Relaxed point defects in SrSiO3 (P21/c)

Each is one defect in a periodic cell, named by the atoms that it adds and removes. Nearby atoms may have rearranged, and its site needn't be the most stable one. Unless it was free, the lattice is the bulk crystal's, which may come from another functional.

Sb in place of one O atom (O47SbSi16Sr16, charge -1), loosely relaxed in r2SCAN:
80
Lattice="7.4762 -6.0792 0.011 7.4762 6.0792 0.011 1.3358 0 12.0194" pbc="T T T"
O 9.539 -3.412 0.559
O 10.257 -0.838 0.698
O 2.986 -0.747 0.722
O 9.815 2.73 0.659
Si 5.719 3.571 1.091
O 6.356 5.038 1.222
Si 5.837 -2.595 1.374
O 6.485 -1.136 1.366
Sr 8.327 0.599 1.45
Si 10.135 -2.201 1.503
Sr 0.9 0.483 1.534
Si 2.82 -2.088 1.573
O 6.552 2.382 1.754
O 11.71 -2.648 1.903
Sr 4.67 0.604 1.947
Sr 12.031 0.601 1.915
O 6.622 -3.813 2.036
O 4.335 -2.568 2.125
O 9.325 -2.053 2.854
O 9.36 4.189 2.861
O 10.053 1.013 3.189
O 2.629 1.063 3.256
O 7.578 0.512 3.983
Sr 7.288 3.635 4.013
O 7.689 -5.598 4.146
Sr 7.346 -2.454 4.171
O 12.858 -0.673 4.241
O 5.34 -0.72 4.287
Sr 11.061 -2.445 4.5
Si 9.15 0.853 4.482
Sr 3.583 -2.491 4.615
Si 1.778 0.895 4.589
Si 6.142 0.534 4.849
O 5.432 1.968 4.752
O 12.947 1.997 4.77
Si 13.64 0.566 4.892
O 9.045 2.227 5.289
O 9.543 -0.491 5.361
O 9.186 -3.837 5.46
O 2.306 -0.361 5.525
O 6.614 0.399 6.435
O 14.037 0.45 6.504
O 6.977 3.894 6.494
O 6.944 -2.295 6.591
Si 10.086 -0.538 6.948
O 10.872 -1.936 7.103
Si 2.629 -0.546 7.139
O 3.326 -1.989 7.239
O 10.818 0.833 7.228
Si 7.023 -0.905 7.371
Si 14.479 -0.86 7.393
Sr 5.157 2.417 7.413
Sr 12.639 2.391 7.663
Sr 8.827 2.484 7.669
O 8.631 -0.707 7.777
O 3.347 0.715 7.815
Sr 8.957 -3.521 7.885
O 8.595 5.471 7.879
O 6.161 -0.903 8.7
O 13.66 -0.9 8.744
O 6.811 2.264 9.087
O 7.052 -3.921 9.365
Sr 4.296 -0.36 10.138
O 9.771 -2.493 10.212
O 4.54 2.373 10.224
Sr 11.909 -0.987 10.304
Sb 9.609 1.033 10.294
O 12.272 3.025 10.316
Sr 7.712 -1.141 10.538
Si 6.216 2.122 10.547
Sr 7.954 5.501 10.489
Si 6.163 -3.924 10.696
O 9.991 4.268 10.73
O 9.787 -5.087 10.978
Si 10.508 -3.67 10.985
Si 10.741 2.898 11.06
O 13.44 0.72 11.356
O 6.243 0.761 11.376
O 6.644 3.42 11.501
O 6.844 -2.96 11.835

Sb in place of one O atom (O47SbSi16Sr16, charge +1), loosely relaxed in r2SCAN:
80
Lattice="7.4762 -6.0792 0.011 7.4762 6.0792 0.011 1.3358 0 12.0194" pbc="T T T"
O 9.703 -3.362 0.443
O 9.775 -0.699 0.364
O 2.796 -0.81 0.63
O 9.682 2.697 0.555
O 6.37 -1.218 1.227
Si 5.634 3.71 1.174
O 6.477 5.074 1.177
Si 9.974 -1.975 1.31
Si 5.673 -2.643 1.35
Sr 8.36 -5.482 1.531
Si 10.147 3.953 1.532
Sr 8.124 0.59 1.67
O 11.583 -2.063 1.823
Sr 4.578 0.481 1.924
Sr 12.005 0.548 1.905
O 6.478 -3.841 2.02
O 6.239 2.449 1.953
O 4.196 -2.533 2.112
O 9.166 -1.913 2.681
O 9.261 4.141 2.835
O 10.042 1.018 3.167
O 2.62 1.111 3.225
Sr 7.291 3.618 4.096
O 7.695 -5.548 4.174
Sr 7.322 -2.495 4.153
O 5.445 -0.655 4.25
O 7.653 0.672 4.152
O 12.888 -0.686 4.252
Sr 11.043 -2.421 4.376
Sr 3.623 -2.373 4.566
Si 1.791 0.94 4.579
Si 9.272 0.918 4.55
Si 13.652 0.547 4.93
Si 6.167 0.594 4.935
O 5.416 2.01 4.908
O 12.933 1.979 4.889
O 9.205 -3.771 5.415
O 9.748 -0.398 5.427
O 9.305 2.264 5.397
O 2.366 -0.294 5.513
O 6.607 0.397 6.529
O 14.041 0.352 6.546
O 7.046 -2.274 6.589
O 7.205 3.811 6.563
Si 10.172 -0.573 7.023
Si 2.723 -0.482 7.12
O 10.933 -1.984 7.151
O 3.434 -1.922 7.212
Si 7.093 -0.908 7.411
Si 14.601 -0.919 7.424
Sr 12.748 2.427 7.541
Sr 5.292 2.468 7.472
O 10.939 0.688 7.643
Sr 9.092 2.547 7.725
Sr 9.019 -3.598 7.84
O 8.694 -0.68 7.805
O 3.468 0.762 7.792
O 8.686 5.574 7.882
O 13.771 -1.137 8.769
O 6.257 -0.982 8.765
O 7.053 -3.964 9.428
O 7.388 2.086 9.542
Sr 11.69 -0.706 9.882
O 9.926 -2.496 10.08
Sr 4.319 -0.41 10.078
O 4.725 2.392 10.069
O 12.075 2.573 10.164
O 9.961 4.106 10.335
Sr 7.76 -1.56 10.536
Sr 7.991 5.481 10.522
Sb 8.999 1.1 10.595
Si 13.535 1.959 10.688
Si 6.242 2.104 10.73
O 9.922 -5.059 10.887
Si 10.678 -3.655 10.875
Si 10.627 2.818 10.969
O 13.393 0.51 11.304
O 6.116 0.713 11.471
O 6.603 3.427 11.607
O 6.521 -3.087 11.859

Sb in place of one O atom (O47SbSi16Sr16, charge +3), relaxed in r2SCAN:
80
Lattice="7.4762 -6.0792 0.011 7.4762 6.0792 0.011 1.3358 0 12.0194" pbc="T T T"
O 10.452 -0.858 0.361
O 2.785 -0.831 0.6
O 9.597 2.651 0.55
O 9.533 -3.357 0.667
Si 5.595 -2.607 1.043
Si 5.904 3.414 1.068
Si 10.426 -2.101 1.321
O 6.517 -1.308 1.325
O 6.476 4.892 1.29
O 6.315 -3.989 1.449
Sr 0.856 0.269 1.453
Sr 8.42 0.537 1.51
Si 10.135 3.902 1.466
O 6.647 2.205 1.796
O 4.381 3.316 1.766
Sr 11.996 0.48 1.903
O 4.204 -2.565 1.968
Sr 4.573 0.595 1.97
Sr 8.003 -3.027 2.671
O 9.768 -1.586 2.697
O 9.266 4.213 2.78
O 10.045 1.219 3.319
O 2.423 1.393 3.336
Sr 7.256 3.617 4.05
O 7.596 -5.444 4.197
O 7.59 0.624 4.17
O 12.697 -0.369 4.317
Sr 11.067 -2.307 4.632
Si 9.178 0.977 4.635
Sr 10.899 3.654 4.561
Si 9.141 -5.026 4.723
O 5.444 -0.79 4.685
O 5.338 1.973 4.812
Si 6.167 0.64 5.028
Si 13.628 0.688 5.04
O 5.634 -3.786 5.109
Sb 6.998 -2.2 5.273
O 2.317 -0.205 5.521
O 9.097 2.307 5.514
O 9.635 -0.328 5.559
O 8.921 -3.719 5.669
O 7.022 3.927 6.497
O 6.63 0.529 6.635
O 13.934 0.46 6.635
Si 2.662 -0.484 7.133
Si 10.045 -0.548 7.149
O 3.318 -1.946 7.167
O 10.855 -1.928 7.238
Si 14.506 -0.864 7.45
Si 6.959 -0.824 7.504
Sr 5.237 2.537 7.633
Sr 12.5 2.423 7.724
O 3.454 0.712 7.844
O 8.55 -0.831 7.915
O 10.68 0.735 7.853
O 8.616 5.584 7.88
Sr 8.877 2.589 7.962
Sr 9.105 -3.669 8.243
O 6.082 -1.245 8.727
O 13.721 -1.142 8.81
O 6.945 -4.023 9.22
O 6.948 1.758 9.245
Sr 11.694 -0.534 10.027
Sr 4.228 -0.576 10.173
O 11.992 2.345 10.166
O 9.838 -2.366 10.339
O 4.65 2.498 10.317
O 9.808 3.716 10.286
Sr 7.957 5.451 10.523
Si 6.127 -3.964 10.593
Sr 7.978 -0.669 10.556
Si 6.237 2.032 10.65
O 9.893 -5.02 10.906
O 9.78 1.017 10.93
Si 10.604 -3.584 11.044
Si 10.509 2.446 10.968
O 13.665 0.775 11.439
O 6.489 -2.602 11.476
O 6.947 3.273 11.469
O 6.174 0.719 11.559

Sb in place of one O atom (O47SbSi16Sr16, atomic moments summing to 0.5 μB), loosely relaxed in r2SCAN:
80
Lattice="7.4762 -6.0792 0.011 7.4762 6.0792 0.011 1.3358 0 12.0194" pbc="T T T"
O 9.596 -3.416 0.539
O 10.058 -0.789 0.513
O 9.808 2.72 0.599
O 2.862 -0.762 0.651
Si 5.705 3.593 1.118
O 6.446 5.016 1.169
O 6.448 -1.2 1.281
Si 5.739 -2.626 1.354
Si 10.075 -2.102 1.414
Si 2.746 -2.084 1.537
Sr 0.878 0.536 1.535
Sr 8.253 0.541 1.611
O 6.425 2.368 1.849
O 11.673 -2.371 1.88
Sr 4.627 0.533 1.893
Sr 12.014 0.497 1.874
O 6.506 -3.856 2.011
O 4.267 -2.481 2.127
O 9.268 -1.947 2.778
O 9.3 4.175 2.832
O 10.092 1.024 3.211
O 2.64 1.087 3.234
Sr 7.33 -2.493 4.139
O 7.665 0.601 4.104
Sr 7.304 3.619 4.068
O 7.695 -5.516 4.154
O 5.422 -0.673 4.245
O 12.897 -0.672 4.238
Sr 11.067 -2.414 4.461
Sr 3.609 -2.401 4.58
Si 1.799 0.934 4.579
Si 9.26 0.903 4.557
O 5.449 2 4.829
Si 6.178 0.574 4.889
Si 13.649 0.575 4.905
O 12.919 1.998 4.85
O 9.228 -3.791 5.437
O 9.218 2.262 5.387
O 9.718 -0.4 5.46
O 2.325 -0.323 5.513
O 7.028 -2.286 6.55
O 6.614 0.395 6.483
O 14.047 0.413 6.517
O 7.108 3.865 6.528
Si 10.136 -0.56 7.064
Si 2.674 -0.514 7.121
O 3.371 -1.956 7.219
O 10.896 -1.972 7.193
Si 7.051 -0.921 7.375
Si 14.546 -0.876 7.406
Sr 5.246 2.447 7.444
O 10.904 0.713 7.63
Sr 12.713 2.441 7.579
O 8.644 -0.704 7.823
O 3.419 0.737 7.785
Sr 8.958 2.507 7.755
Sr 9 -3.575 7.876
O 8.645 5.545 7.885
O 6.147 -1.015 8.68
O 13.712 -0.99 8.75
O 6.939 2.208 9.173
O 7.08 -3.922 9.391
Sr 11.729 -0.794 10.017
Sr 4.261 -0.355 10.061
O 9.79 -2.445 10.22
O 4.565 2.425 10.167
O 12.166 2.713 10.185
Sr 7.645 -1.339 10.52
O 9.997 4.15 10.487
Sr 7.97 5.448 10.505
Sb 9.221 1.081 10.575
Si 6.188 2.11 10.578
Si 13.602 2.03 10.677
O 9.807 -5.052 10.929
Si 10.544 -3.637 10.961
Si 10.716 2.834 11.017
O 13.439 0.589 11.31
O 6.157 0.714 11.348
O 6.64 3.371 11.543
O 6.62 -3.026 11.847

Sb in place of one O atom (O47SbSi16Sr16, charge +2, atomic moments summing to 0.6 μB), loosely relaxed in r2SCAN:
80
Lattice="7.4762 -6.0792 0.011 7.4762 6.0792 0.011 1.3358 0 12.0194" pbc="T T T"
O 9.537 2.756 0.47
O 10.191 -0.785 0.568
O 2.669 -0.716 0.62
O 9.653 -3.437 0.659
Si 5.551 -2.52 0.845
O 6.302 -1.091 1.065
Si 5.786 3.586 1.126
O 6.488 5.027 1.208
O 6.418 -3.752 1.416
Si 10.076 3.984 1.43
Si 10.194 -2.094 1.469
Sr 8.371 0.722 1.454
Sr 8.309 -5.482 1.614
O 4.176 -2.555 1.798
O 6.511 2.336 1.814
O 11.762 -2.459 1.919
Sr 12.054 0.556 1.923
Sr 4.493 0.655 1.918
O 9.377 -1.883 2.823
O 9.287 4.149 2.806
Sr 7.07 -2.132 3.111
O 10.056 1.074 3.257
O 2.595 1.315 3.431
O 7.651 0.453 4.126
Sr 7.316 3.569 4.142
O 5.331 -0.683 4.15
O 12.919 -0.701 4.234
O 7.702 -5.472 4.255
Sr 11.094 -2.419 4.52
Sr 10.998 3.584 4.522
Si 9.226 0.864 4.604
Si 1.785 0.904 4.728
O 12.887 1.972 4.78
Si 6.141 0.489 4.885
Si 13.624 0.547 4.943
O 5.476 1.947 4.885
O 2.374 -0.38 5.538
O 9.124 2.2 5.47
O 9.812 -0.369 5.56
O 9.289 -3.986 5.923
Sb 7.715 -2.688 5.864
O 6.478 0.162 6.487
O 13.939 0.356 6.56
O 7.111 3.845 6.608
O 3.343 -2.058 7.207
Si 2.699 -0.593 7.163
Si 10.153 -0.518 7.183
O 10.721 -2.005 7.37
Si 14.533 -0.89 7.482
Sr 5.237 2.458 7.511
Si 7.175 -0.846 7.557
Sr 12.607 2.362 7.583
O 10.962 0.685 7.828
O 3.535 0.571 7.882
O 8.648 5.59 7.896
O 8.66 -0.295 7.981
Sr 8.941 2.48 7.957
Sr 9.218 -3.864 8.506
O 6.267 -1.233 8.777
O 13.724 -1.085 8.841
O 6.944 -4.186 9.197
O 6.916 1.915 9.236
Sr 11.696 -0.573 10.117
O 11.97 2.408 10.074
Sr 4.275 -0.589 10.15
O 4.577 2.641 10.219
O 9.772 3.768 10.211
Si 6.073 -3.99 10.517
O 9.759 -2.301 10.476
Sr 7.957 -0.529 10.563
Si 6.144 2.161 10.614
Sr 7.957 5.472 10.579
O 9.893 -4.953 10.817
O 9.782 1.086 10.858
Si 10.499 2.517 10.887
Si 10.6 -3.527 11.079
O 6.469 -2.587 11.3
O 6.049 0.815 11.467
O 13.55 0.812 11.47
O 6.76 3.385 11.536
